Relaxed surfaces of NiB (Cmcm)

Miller indices refer to the conventional cell with roughly a = 2.9 Å, b = 7.3 Å, c = 2.9 Å. A slab's termination, or an adsorbate's site, needn't be the most stable one. Unless it was free, the lattice is the bulk crystal's, which may come from another functional.

A (010) slab with O added as an adsorbate (B16Ni16O), relaxed in RPBE with the first 16 atoms held:
33
Lattice="0 5.9991 0 -5.9478 -2.9996 0 0 0 19.8625" pbc="T T F"
Ni -2.974 0.75 5.861
Ni 0 0.75 5.861
Ni -2.974 3.749 5.861
Ni 0 3.749 5.861
B -4.461 -0.75 6.293
B -1.487 -0.75 6.293
B -4.461 2.25 6.293
B -1.487 2.25 6.293
B -4.461 -2.25 7.299
B -4.461 0.75 7.299
B -1.487 0.75 7.299
B -1.487 3.749 7.299
Ni -2.974 -0.75 7.941
Ni -2.974 2.25 7.941
Ni 0 2.25 7.941
Ni 0 5.249 7.941
Ni -4.486 -2.252 9.441
Ni -1.462 0.748 9.441
Ni -4.445 0.753 9.43
Ni -1.502 3.753 9.43
B 0 2.224 9.968
B 0 5.301 10.039
B -3.011 -0.742 10.088
B -2.937 2.257 10.088
B 0 3.79 10.958
B -2.939 0.757 11.077
B -3.009 3.757 11.077
Ni -1.558 -0.781 11.521
Ni -4.606 -0.709 11.497
Ni -4.39 2.219 11.521
Ni -1.342 2.29 11.497
B 0 1.031 12.527
O 0 5.897 13.116

A (010) slab with O added as an adsorbate (B16Ni16O), relaxed in RPBE with the first 16 atoms held:
33
Lattice="0 5.9991 0 -5.9478 -2.9996 0 0 0 19.8625" pbc="T T F"
Ni -2.974 0.75 5.861
Ni 0 0.75 5.861
Ni -2.974 3.749 5.861
Ni 0 3.749 5.861
B -4.461 -0.75 6.293
B -1.487 -0.75 6.293
B -4.461 2.25 6.293
B -1.487 2.25 6.293
B -4.461 -2.25 7.299
B -4.461 0.75 7.299
B -1.487 0.75 7.299
B -1.487 3.749 7.299
Ni -2.974 -0.75 7.941
Ni -2.974 2.25 7.941
Ni 0 2.25 7.941
Ni 0 5.249 7.941
Ni -4.472 0.739 9.389
Ni -1.476 3.739 9.389
Ni -4.494 -2.253 9.477
Ni -1.454 0.747 9.477
B -2.979 -0.759 10.007
B -2.969 2.24 10.007
B 0 2.282 10.033
B 0 5.276 10.153
B 0 3.758 11.044
B -2.918 0.74 11.058
B -3.029 3.74 11.058
B 0 0.766 11.25
Ni -4.354 -0.616 11.52
Ni -4.336 2.115 11.505
Ni -1.593 2.383 11.52
Ni -1.612 5.114 11.505
O 0 1.149 12.544

A (010) slab with O added as an adsorbate (B16Ni16O), relaxed in RPBE with the first 16 atoms held:
33
Lattice="0 5.9991 0 -5.9478 -2.9996 0 0 0 19.8625" pbc="T T F"
Ni -2.974 0.75 5.861
Ni 0 0.75 5.861
Ni -2.974 3.749 5.861
Ni 0 3.749 5.861
B -4.461 -0.75 6.293
B -1.487 -0.75 6.293
B -4.461 2.25 6.293
B -1.487 2.25 6.293
B -4.461 -2.25 7.299
B -4.461 0.75 7.299
B -1.487 0.75 7.299
B -1.487 3.749 7.299
Ni -2.974 -0.75 7.941
Ni -2.974 2.25 7.941
Ni 0 2.25 7.941
Ni 0 5.249 7.941
Ni -4.478 0.75 9.39
Ni -1.47 3.749 9.39
Ni -4.491 -2.25 9.474
Ni -1.456 0.75 9.474
B -2.974 -0.75 10.004
B -2.974 2.25 10.004
B 0 2.265 10.088
B 0 5.234 10.088
B -2.93 0.75 11.053
B -3.018 3.749 11.053
B 0 3.749 11.069
B 0 0.75 11.212
Ni -4.337 -0.625 11.517
Ni -4.337 2.125 11.517
Ni -1.611 2.374 11.517
Ni -1.611 5.125 11.517
O 0 0.75 12.552
